Relaxed structures from a DFT study of C on Si's site near the interface of SiO2 on 4H-SiC(1-100)

They can include metastable forms and reference structures, such as a clean host or a free molecule. Learned potentials proposed many of the starting structures, and made any amorphous part.

A periodic cell (C81H4O69Si111, charge -2), relaxed in r2SCAN:
265
Lattice="12.3112 0 0 0 10.0772 0 -0.1149 0.7693 25.09" pbc="T T T"
Si 7.634 5.173 0.193
Si 4.54 5.28 0.174
C 7.773 7.077 0.207
C 1.5 7.183 0.236
C 4.613 7.193 0.16
H 3.045 10.026 0.166
Si 1.49 5.293 0.313
Si 10.761 5.144 0.353
C 10.755 7.036 0.379
C 6.085 4.578 1.049
Si 6.107 2.692 1.134
Si 3.038 2.783 1.117
C 9.164 4.542 1.124
Si 3.065 7.763 1.135
Si 6.173 7.774 1.058
Si -0.004 2.65 1.156
Si 9.195 2.698 1.223
C 0.002 4.536 1.17
C 3.046 4.676 1.179
Si 9.226 7.761 1.202
Si 12.294 7.76 1.19
C 3.054 9.631 1.19
C 12.246 9.639 1.188
C 6.177 9.657 1.154
C 9.204 9.655 1.174
Si 1.512 0.194 2.041
Si 4.602 0.204 2.022
C 1.541 2.087 2.022
C 4.562 2.103 1.996
Si 7.675 0.19 2.089
Si 10.735 0.187 2.095
C 7.643 2.087 2.059
C 10.755 2.082 2.062
C 6.159 7.116 2.847
Si 3.057 5.249 2.949
Si 6.121 5.217 2.879
Si 9.192 5.212 2.918
C -0.009 7.101 2.939
C 3.066 7.137 2.913
C 9.219 7.109 2.943
Si 12.296 5.2 2.951
Si 1.525 2.705 3.817
Si 4.582 2.709 3.799
Si 7.662 2.704 3.827
Si 10.753 2.702 3.832
C 1.524 4.595 3.837
C 4.596 4.599 3.802
C 7.655 4.592 3.793
C 10.74 4.589 3.808
Si 1.528 7.745 3.83
Si 7.673 7.735 3.813
Si 10.762 7.731 3.837
Si 4.614 7.751 3.788
C 1.514 9.634 3.812
C 4.605 9.64 3.795
C 7.678 9.623 3.836
C 10.748 9.62 3.843
Si -0.018 0.181 4.721
Si 3.059 0.18 4.703
Si 6.133 0.183 4.709
Si 9.214 0.18 4.731
C -0.017 2.08 4.699
C 3.055 2.078 4.694
C 6.122 2.079 4.682
C 9.211 2.077 4.702
Si 1.516 5.225 5.623
Si 4.601 5.226 5.592
Si 7.669 5.224 5.588
Si 10.747 5.223 5.598
C 1.528 7.118 5.599
C 4.609 7.121 5.565
C 7.675 7.116 5.574
C 10.761 7.113 5.593
Si -0.027 2.705 6.484
Si 3.052 2.7 6.478
Si 6.135 2.703 6.463
Si 9.217 2.704 6.487
C 3.063 4.591 6.494
C 6.132 4.589 6.462
C 9.213 4.587 6.466
C 12.278 4.592 6.49
Si -0.019 7.736 6.507
Si 3.073 7.734 6.494
Si 6.147 7.739 6.484
Si 9.218 7.739 6.48
C -0.018 9.627 6.482
C 3.058 9.625 6.475
C 6.138 9.629 6.467
C 9.221 9.631 6.487
C 4.598 2.071 7.324
C 7.672 2.083 7.339
C 1.505 2.073 7.352
C 10.759 2.089 7.378
Si 4.602 10.25 7.363
Si 1.514 10.253 7.38
Si 7.677 10.266 7.368
Si 10.764 10.269 7.39
Si 6.144 5.23 8.247
C 6.17 7.115 8.237
C 9.223 7.105 8.216
Si 3.066 5.217 8.295
Si 9.218 5.226 8.258
Si 12.262 5.231 8.287
C -0.032 7.116 8.267
C 3.08 7.11 8.276
Si 1.49 2.689 9.133
Si 4.607 2.696 9.088
Si 7.684 2.696 9.13
C 1.495 4.577 9.146
C 7.674 4.594 9.106
C 4.606 9.604 9.124
C 7.669 9.642 9.109
C 10.79 9.648 9.136
Si 10.745 2.701 9.19
C 4.622 4.583 9.168
C 10.731 4.601 9.209
Si 1.509 7.727 9.152
Si 4.66 7.717 9.158
Si 7.753 7.774 9.17
Si 10.685 7.773 9.188
C 1.513 9.618 9.152
C 3.06 2.033 9.909
C 9.204 2.03 9.995
C 6.12 2.057 9.953
Si 9.226 10.146 10.046
Si 3.07 10.208 10.013
Si 6.146 10.246 9.998
C -0.009 2.087 10.102
Si -0.023 10.257 10.077
Si 1.476 5.22 10.922
Si 7.706 5.275 10.865
C 1.502 7.108 10.927
C 4.731 7.095 10.948
C 7.841 7.193 10.933
Si 4.68 5.206 10.995
Si 10.683 5.298 11.029
C 10.609 7.202 10.954
C 9.224 8.019 11.075
Si 3.042 2.679 11.611
Si 6.101 2.651 11.713
C 3.04 4.57 11.74
Si 9.216 2.647 11.756
C 9.14 4.532 11.787
Si 3.132 7.674 11.772
Si 12.209 7.747 11.798
C 3.081 9.547 11.798
C 9.229 9.472 11.796
C 6.158 9.647 11.758
Si -0.037 2.724 11.929
C 6.244 4.536 11.858
C 12.248 4.641 11.926
Si 6.309 7.779 11.877
C -0.021 9.599 11.867
C 1.611 2.021 12.643
C 7.636 2.047 12.597
C 4.531 2.069 12.583
Si 4.619 10.245 12.649
C 10.709 1.997 12.675
Si 1.555 10.186 12.684
Si 7.698 10.219 12.677
Si 10.715 10.169 12.769
O 8.732 4.911 13.157
O 3.279 6.904 13.235
O -0.054 7.101 13.307
Si 2.978 5.313 13.447
Si 7.198 4.415 13.524
O 6.507 7.473 13.484
Si 0.061 5.506 13.609
H 10.61 2.361 13.707
O 7.352 2.786 13.857
O 2.133 2.482 13.95
Si 3.776 2.751 14.109
O 9.175 7.489 14.131
H 4.633 9.798 14.058
O 1.548 5.221 14.187
O 1.683 9.669 14.221
O 7.605 9.709 14.21
O 3.992 4.38 14.326
O 10.846 9.858 14.378
Si 7.784 8.057 14.462
O 11.38 5.075 14.81
O 6.643 5.033 14.88
O 4.214 2.07 15.487
Si 1.676 8.967 15.669
O 2.711 7.707 15.776
Si 11.099 9.395 15.899
O 0.156 8.494 15.998
O 7.408 7.958 16.095
Si 11.294 4.707 16.371
Si 6.088 5.155 16.378
O 5.016 6.378 16.416
O 10.973 3.119 16.483
O 9.857 8.78 16.705
O 2.214 10.082 16.745
O 11.502 0.617 16.794
Si 3.955 7.512 16.809
Si 4.176 2.841 16.906
O 5.461 3.789 17.002
O 2.923 3.859 17.058
O 10.1 5.487 17.117
O 4.569 9.024 17.064
O 0.415 4.945 17.151
O 7.379 5.302 17.299
Si 8.394 8.41 17.291
Si 11.668 2.034 17.457
O 0.908 2.434 17.712
Si 3.536 10.147 17.687
Si 1.508 3.935 17.812
O 4.113 1.572 17.924
Si 8.765 5.589 18.025
O 7.7 9.7 18.072
O 3.283 7.087 18.237
O 8.631 7.184 18.396
O 11.021 2.148 18.936
O 8.87 4.412 19.176
O 3.16 9.597 19.174
O 1.819 4.344 19.352
Si 3.351 8.029 19.551
Si 8.007 10.253 19.571
O 9.586 9.85 19.664
O 7.878 1.834 19.848
O 4.837 7.834 20.155
Si 8.567 3.293 20.335
O 11.719 8.198 20.341
Si 11.286 2.188 20.528
O 2.114 7.614 20.487
O 7.031 9.367 20.584
Si 10.69 9.408 20.749
Si 1.218 4.36 20.847
O 0.214 3.104 21.007
O 0.398 5.757 21.04
O 11.553 0.675 21.064
O 9.923 2.838 21.11
Si 0.628 7.365 21.06
Si 6.122 8.094 21.095
O 6.945 6.697 21.242
O 7.785 4.199 21.468
O 2.447 4.169 21.927
O 9.711 8.986 21.956
Si 7.807 5.672 22.169
O 9.254 6.439 22.354
O 0.625 7.902 22.573
O 5.489 8.307 22.563
Si 9.396 7.903 23.074
O 2.94 8.97 23.118
Si 2.749 4.519 23.48
Si 1.41 8.792 23.649
Si 4.475 8.925 23.629
O 4.101 5.427 23.747
O 7.313 5.492 23.715
O 0.775 10.307 23.681
O 4.975 10.492 23.73
O 7.654 0.902 23.854
O 10.501 0.874 23.887
O 1.463 5.429 23.898
O 8.016 8.251 23.904
H 10.706 5.503 24.031
O 10.672 8.13 24.052
Si 11.991 1.039 24.564
Si 6.178 1.117 24.554
Si 9.077 1.207 24.601
O 2.866 3.268 24.552
O 5.965 2.727 24.739
O -0.083 2.658 24.76
O 9.087 2.83 24.807

A periodic cell (C81H4O69Si111, charge -2), relaxed in r2SCAN:
265
Lattice="12.3112 0 0 0 10.0772 0 -0.1149 0.7693 25.09" pbc="T T T"
C 4.621 7.193 0.148
Si 7.635 5.167 0.189
Si 4.542 5.278 0.173
C 7.772 7.072 0.204
C 1.505 7.186 0.235
H 3.054 10.033 0.17
Si 1.492 5.294 0.317
Si 10.761 5.146 0.353
C 10.754 7.038 0.369
C 6.087 4.577 1.05
Si 6.109 2.693 1.142
Si 3.04 2.784 1.125
C 9.164 4.542 1.125
Si 3.073 7.765 1.132
Si 6.176 7.773 1.06
Si -0.004 2.652 1.16
Si 9.196 2.698 1.229
C 0.002 4.538 1.171
C 3.049 4.678 1.181
Si 9.225 7.76 1.201
Si 12.293 7.762 1.185
C 3.058 9.634 1.193
C 12.246 9.641 1.188
C 6.18 9.657 1.159
C 9.204 9.655 1.177
Si 1.513 0.197 2.043
Si 4.605 0.205 2.03
C 1.541 2.089 2.025
C 4.564 2.104 2.005
Si 7.677 0.191 2.097
Si 10.735 0.188 2.1
C 7.645 2.088 2.067
C 10.755 2.083 2.068
Si 6.123 5.22 2.884
Si 9.192 5.214 2.923
C -0.011 7.104 2.935
C 3.075 7.141 2.91
C 6.162 7.119 2.851
C 9.218 7.111 2.944
Si 12.295 5.203 2.954
Si 3.06 5.253 2.953
Si 1.524 2.709 3.821
Si 4.583 2.713 3.809
Si 7.663 2.708 3.838
Si 10.752 2.705 3.84
C 1.525 4.598 3.835
C 4.599 4.604 3.809
C 7.655 4.596 3.802
C 10.739 4.593 3.812
Si 1.533 7.749 3.82
Si 7.676 7.738 3.823
Si 10.759 7.734 3.841
Si 4.62 7.755 3.796
C 1.513 9.638 3.811
C 4.608 9.644 3.803
C 7.679 9.626 3.845
C 10.746 9.623 3.847
Si -0.02 0.186 4.725
Si 3.057 0.186 4.705
Si 6.136 0.189 4.722
Si 9.214 0.183 4.744
C -0.019 2.083 4.703
C 3.054 2.083 4.698
C 6.124 2.085 4.696
C 9.21 2.082 4.715
Si 1.516 5.229 5.622
Si 4.603 5.231 5.602
Si 7.671 5.23 5.601
Si 10.747 5.227 5.606
C 1.538 7.122 5.581
C 4.62 7.128 5.578
C 7.679 7.121 5.589
C 10.758 7.117 5.597
Si 3.048 2.709 6.483
Si 6.135 2.711 6.479
Si 9.219 2.709 6.505
Si 12.28 2.706 6.492
C 3.062 4.599 6.496
C 6.134 4.599 6.479
C 9.213 4.597 6.482
C 12.279 4.593 6.49
Si -0.005 7.741 6.486
Si 3.073 7.743 6.49
Si 6.156 7.748 6.506
Si 9.221 7.743 6.506
C -0.021 9.631 6.483
C 3.053 9.634 6.471
C 6.141 9.638 6.484
C 9.217 9.633 6.499
C 4.593 2.084 7.331
C 1.502 2.079 7.356
C 7.673 2.09 7.365
C 10.755 2.077 7.391
Si 1.509 10.259 7.381
Si 4.592 10.262 7.363
Si 7.681 10.268 7.39
Si 10.756 10.256 7.406
C -0.001 7.118 8.224
Si 3.061 5.231 8.299
Si 6.143 5.236 8.271
Si 9.222 5.236 8.284
Si 12.259 5.232 8.292
C 3.083 7.122 8.264
C 6.175 7.125 8.279
C 9.228 7.125 8.262
Si 1.482 2.699 9.139
Si 4.596 2.72 9.095
C 7.676 4.619 9.136
C 1.501 9.625 9.148
C 4.591 9.624 9.114
C 7.672 9.641 9.147
Si 7.678 2.721 9.155
Si 10.745 2.698 9.199
C 1.492 4.587 9.151
C 4.615 4.606 9.179
C 10.727 4.573 9.199
Si 1.52 7.73 9.154
Si 4.639 7.736 9.173
Si 10.772 7.719 9.193
Si 7.722 7.761 9.217
C 10.756 9.625 9.162
C 3.052 2.053 9.915
C 9.196 2.047 10.045
C 6.111 2.093 9.961
Si 3.054 10.227 10.012
Si 6.113 10.287 9.999
C -0.016 2.083 10.108
Si 9.21 10.22 10.079
Si -0.037 10.25 10.085
C 10.893 7.067 10.834
Si 1.476 5.243 10.929
Si 7.712 5.317 10.906
C 1.563 7.125 10.928
C 4.688 7.138 10.949
Si 4.667 5.254 11.007
Si 10.741 5.303 11.011
C 7.739 7.241 11.033
Si 3.022 2.713 11.615
Si 6.074 2.699 11.725
C 6.054 9.745 11.744
Si 9.192 2.674 11.817
C 3.036 4.595 11.751
C 9.155 4.559 11.802
Si 3.128 7.696 11.77
Si 12.253 7.719 11.755
C 3.049 9.573 11.793
C 9.124 9.574 11.847
Si -0.04 2.725 11.938
C -0.044 4.612 11.942
C 6.23 4.581 11.868
Si 6.233 7.897 11.891
C -0.033 9.592 11.868
C 8.389 8.221 12.144
C 1.598 2.033 12.645
C 4.5 2.123 12.59
Si 4.549 10.313 12.639
C 10.706 1.997 12.699
C 7.581 2.11 12.655
Si 1.535 10.203 12.671
Si 10.702 10.17 12.745
Si 7.588 10.289 12.664
O 8.725 4.926 13.189
O 3.256 6.932 13.241
O -0.042 7.095 13.291
O 8.841 7.624 13.393
Si 7.171 4.455 13.526
Si 2.973 5.342 13.455
O 6.2 7.524 13.537
Si 0.077 5.504 13.595
H 10.634 2.343 13.741
O 7.277 2.847 13.909
O 2.106 2.506 13.955
H 4.576 9.865 14.049
Si 3.746 2.785 14.115
O 1.551 5.234 14.215
O 1.689 9.716 14.221
O 7.501 9.795 14.236
Si 7.544 8.153 14.278
O 10.796 9.763 14.348
O 3.982 4.41 14.35
O 11.378 5.111 14.808
O 6.651 5.136 14.872
O 4.175 2.079 15.488
Si 1.738 8.995 15.65
O 2.778 7.742 15.746
O 7.63 7.833 15.897
Si 11.168 9.392 15.869
O 0.223 8.51 15.987
Si 11.32 4.703 16.357
Si 6.1 5.162 16.372
O 10.996 3.116 16.464
O 5.068 6.412 16.478
O 9.951 8.676 16.632
O 2.261 10.093 16.75
O 11.497 0.624 16.761
Si 3.978 7.531 16.82
Si 4.182 2.846 16.904
O 5.471 3.789 16.963
O 2.943 3.872 17.097
O 10.113 5.473 17.097
O 4.613 9.031 17.1
O 0.427 4.941 17.154
Si 8.474 8.357 17.196
O 7.397 5.256 17.292
Si 11.684 2.034 17.443
O 0.922 2.428 17.702
Si 3.571 10.158 17.708
Si 1.517 3.933 17.825
O 4.151 1.582 17.934
O 7.762 9.651 17.949
Si 8.781 5.553 18.007
O 3.243 7.11 18.216
O 8.635 7.161 18.331
O 11.031 2.13 18.92
O 8.895 4.386 19.162
O 3.177 9.605 19.191
O 1.8 4.331 19.37
Si 3.33 8.026 19.547
Si 8.014 10.209 19.476
O 9.588 9.801 19.615
O 7.887 1.795 19.772
O 4.812 7.783 20.142
Si 8.559 3.257 20.306
O 11.693 8.161 20.348
Si 11.279 2.16 20.518
O 2.087 7.611 20.474
O 7.013 9.322 20.463
Si 10.668 9.379 20.735
Si 1.203 4.34 20.867
O 0.194 3.084 21.013
O 11.537 10.721 21.041
O 9.904 2.792 21.091
O 0.389 5.741 21.063
Si 0.613 7.349 21.07
Si 6.11 8.073 21.055
O 6.933 6.678 21.231
O 7.781 4.18 21.437
O 2.435 4.146 21.94
O 9.674 8.981 21.937
Si 7.801 5.651 22.156
O 9.243 6.432 22.336
O 5.496 8.346 22.521
O 0.624 7.904 22.575
Si 9.377 7.896 23.064
O 2.945 8.969 23.11
Si 2.748 4.511 23.489
Si 1.415 8.794 23.649
Si 4.484 8.93 23.614
O 4.101 5.421 23.745
O 7.317 5.476 23.707
O 0.776 10.309 23.68
O 4.977 10.496 23.734
O 7.655 0.901 23.857
O 10.502 0.874 23.886
O 1.465 5.428 23.901
O 8 8.241 23.896
H 10.702 5.502 24.03
O 10.655 8.128 24.038
Si 11.991 1.04 24.567
Si 6.181 1.117 24.561
Si 9.078 1.207 24.605
O 2.867 3.264 24.561
O 5.968 2.728 24.746
O -0.084 2.66 24.762
O 9.087 2.83 24.812

A periodic cell (C81H4O69Si111, charge -1, net moment 1 μB), relaxed in r2SCAN:
265
Lattice="12.3112 0 0 0 10.0772 0 -0.1149 0.7693 25.09" pbc="T T T"
Si 7.634 5.173 0.19
Si 4.539 5.28 0.172
C 7.772 7.077 0.207
C 1.501 7.183 0.237
C 4.613 7.193 0.16
H 3.046 10.027 0.168
Si 1.491 5.293 0.311
Si 10.762 5.145 0.35
C 10.755 7.037 0.377
Si 6.107 2.694 1.133
Si 3.039 2.784 1.115
C 9.164 4.543 1.125
C 6.085 4.578 1.051
Si 3.066 7.763 1.132
Si 6.172 7.775 1.054
Si -0.004 2.652 1.155
Si 9.195 2.699 1.221
C 0.002 4.537 1.171
C 3.046 4.677 1.181
Si 9.225 7.761 1.199
Si 12.294 7.761 1.185
C 3.054 9.631 1.193
C 12.246 9.64 1.188
C 6.177 9.658 1.155
C 9.204 9.656 1.174
Si 1.511 0.195 2.038
Si 4.603 0.205 2.019
C 1.541 2.088 2.025
C 4.562 2.103 1.998
Si 7.675 0.192 2.085
Si 10.735 0.188 2.091
C 7.644 2.088 2.061
C 10.755 2.083 2.065
C 6.159 7.117 2.849
Si 6.12 5.218 2.875
Si 9.192 5.213 2.914
Si 12.296 5.201 2.947
Si 3.058 5.25 2.947
C -0.01 7.102 2.94
C 3.066 7.138 2.916
C 9.219 7.11 2.945
Si 1.526 2.706 3.813
Si 4.582 2.71 3.796
Si 7.662 2.707 3.825
Si 10.753 2.704 3.829
C 1.524 4.596 3.838
C 4.597 4.601 3.804
C 7.655 4.594 3.796
C 10.74 4.591 3.81
Si 1.528 7.747 3.825
Si 7.674 7.737 3.808
Si 10.762 7.733 3.832
Si 4.614 7.752 3.784
C 1.513 9.635 3.815
C 4.606 9.641 3.798
C 7.678 9.625 3.837
C 10.748 9.622 3.844
Si -0.018 0.184 4.717
Si 3.059 0.182 4.699
Si 6.134 0.186 4.705
Si 9.214 0.183 4.725
C -0.018 2.081 4.702
C 3.055 2.079 4.696
C 6.122 2.081 4.685
C 9.211 2.08 4.706
Si 1.518 5.224 5.618
Si 4.6 5.226 5.588
Si 7.668 5.226 5.584
Si 10.748 5.225 5.593
C 1.528 7.119 5.603
C 4.61 7.122 5.569
C 7.676 7.118 5.577
C 10.76 7.115 5.596
Si -0.025 2.706 6.481
Si 3.053 2.702 6.474
Si 6.133 2.704 6.459
Si 9.218 2.707 6.486
C 3.063 4.593 6.495
C 6.132 4.591 6.465
C 9.214 4.593 6.471
C 12.278 4.594 6.492
Si -0.017 7.739 6.496
Si 3.073 7.738 6.49
Si 6.146 7.743 6.475
Si 9.218 7.745 6.473
C -0.018 9.629 6.485
C 3.058 9.627 6.476
C 6.139 9.631 6.472
C 9.222 9.634 6.487
C 4.598 2.073 7.325
C 7.673 2.084 7.345
C 1.505 2.075 7.353
C 10.759 2.091 7.385
Si 1.516 10.257 7.375
Si 4.6 10.254 7.359
Si 7.68 10.267 7.362
Si 10.761 10.27 7.383
Si 6.138 5.221 8.244
C 6.161 7.111 8.241
C 9.224 7.12 8.23
Si 3.066 5.216 8.292
Si 9.218 5.229 8.255
Si 12.268 5.221 8.284
C -0.021 7.112 8.27
C 3.079 7.111 8.277
Si 1.494 2.689 9.13
Si 4.605 2.697 9.085
Si 7.675 2.705 9.126
C 1.495 4.578 9.148
C 7.675 4.602 9.108
Si 7.707 7.757 9.136
Si 10.736 7.753 9.148
C 4.607 9.607 9.122
C 7.686 9.633 9.118
C 10.771 9.636 9.143
Si 10.756 2.709 9.187
C 4.622 4.585 9.171
C 10.73 4.608 9.211
Si 1.52 7.732 9.156
Si 4.648 7.722 9.16
C 1.511 9.621 9.151
C 3.06 2.037 9.911
C 6.12 2.06 9.954
C 9.204 2.051 10.007
Si 3.069 10.215 10.014
Si 6.144 10.25 9.998
Si 9.226 10.23 10.032
C -0.01 2.087 10.101
Si -0.021 10.258 10.078
Si 1.478 5.222 10.923
Si 7.708 5.269 10.868
C 1.499 7.112 10.929
C 4.73 7.1 10.947
C 7.869 7.215 10.943
Si 4.677 5.209 10.996
Si 10.681 5.291 11.029
C 10.577 7.221 10.96
C 9.22 7.917 11.354
Si 3.042 2.687 11.613
Si 6.099 2.657 11.714
C 3.04 4.578 11.742
Si 9.216 2.656 11.775
C 9.14 4.536 11.795
Si 3.131 7.681 11.778
Si 12.216 7.756 11.802
C 9.227 9.444 11.769
C 3.082 9.554 11.797
C 6.151 9.654 11.757
Si -0.036 2.727 11.93
C 6.246 4.545 11.859
C 12.244 4.646 11.924
Si 6.293 7.791 11.878
C -0.018 9.603 11.866
C 1.611 2.03 12.645
C 4.53 2.079 12.585
C 7.635 2.051 12.598
C 10.709 1.994 12.677
Si 1.56 10.194 12.689
Si 7.685 10.222 12.673
Si 4.614 10.255 12.653
Si 10.726 10.167 12.769
O 8.731 4.909 13.162
O 3.282 6.912 13.235
O 12.232 7.099 13.299
Si 7.195 4.416 13.535
Si 2.978 5.32 13.452
O 6.497 7.473 13.476
Si 0.054 5.506 13.616
H 10.617 2.348 13.714
O 2.132 2.493 13.948
O 7.346 2.783 13.857
O 9.161 7.488 14.045
Si 3.776 2.759 14.118
H 4.636 9.803 14.059
O 1.545 5.233 14.182
O 1.688 9.672 14.219
O 7.619 9.706 14.199
O 3.993 4.388 14.325
Si 7.784 8.051 14.45
O 10.834 9.843 14.367
O 11.375 5.07 14.809
O 6.642 5.037 14.886
O 4.216 2.072 15.488
Si 1.686 8.969 15.673
O 2.72 7.708 15.77
Si 11.108 9.394 15.897
O 0.163 8.495 15.982
O 7.437 7.94 16.076
Si 11.294 4.701 16.376
Si 6.088 5.156 16.39
O 5.021 6.381 16.417
O 10.973 3.114 16.48
O 9.863 8.762 16.681
O 2.219 10.083 16.745
O 11.502 0.619 16.779
Si 3.957 7.512 16.816
Si 4.176 2.839 16.914
O 5.461 3.787 17.003
O 2.923 3.857 17.055
O 0.417 4.942 17.145
O 10.098 5.485 17.111
O 4.572 9.023 17.067
O 7.382 5.301 17.301
Si 8.405 8.403 17.29
Si 11.669 2.031 17.458
O 0.908 2.431 17.706
Si 3.538 10.144 17.696
Si 1.509 3.933 17.814
O 4.115 1.569 17.927
Si 8.768 5.583 18.03
O 7.709 9.693 18.057
O 3.277 7.085 18.236
O 8.638 7.181 18.393
O 11.022 2.136 18.935
O 8.875 4.406 19.176
O 3.157 9.592 19.178
O 1.817 4.341 19.352
Si 3.347 8.022 19.555
Si 8.009 10.247 19.563
O 9.587 9.837 19.656
O 7.881 1.826 19.841
O 4.833 7.824 20.156
Si 8.568 3.285 20.335
O 11.713 8.187 20.344
Si 11.287 2.178 20.529
O 2.109 7.607 20.488
O 7.029 9.359 20.568
Si 10.687 9.4 20.748
Si 1.217 4.353 20.849
O 0.216 3.094 21.003
O 0.395 5.748 21.044
O 11.551 0.665 21.063
O 9.925 2.83 21.108
Si 0.623 7.356 21.062
Si 6.121 8.088 21.09
O 6.945 6.692 21.241
O 7.787 4.194 21.468
O 2.447 4.163 21.928
O 9.703 8.987 21.956
Si 7.807 5.667 22.168
O 9.252 6.436 22.359
O 0.622 7.896 22.576
O 5.493 8.309 22.56
Si 9.392 7.902 23.073
O 2.94 8.966 23.117
Si 2.75 4.515 23.478
Si 1.41 8.79 23.645
Si 4.476 8.925 23.623
O 4.101 5.425 23.748
O 7.311 5.489 23.716
O 0.777 10.306 23.682
O 4.972 10.492 23.733
O 7.653 0.903 23.854
O 10.502 0.874 23.887
O 1.464 5.425 23.9
O 8.014 8.253 23.907
H 10.706 5.499 24.03
O 10.669 8.132 24.052
Si 11.991 1.039 24.561
Si 6.177 1.118 24.55
Si 9.077 1.208 24.597
O 2.866 3.266 24.555
O 5.965 2.728 24.741
O -0.083 2.658 24.762
O 9.087 2.831 24.808
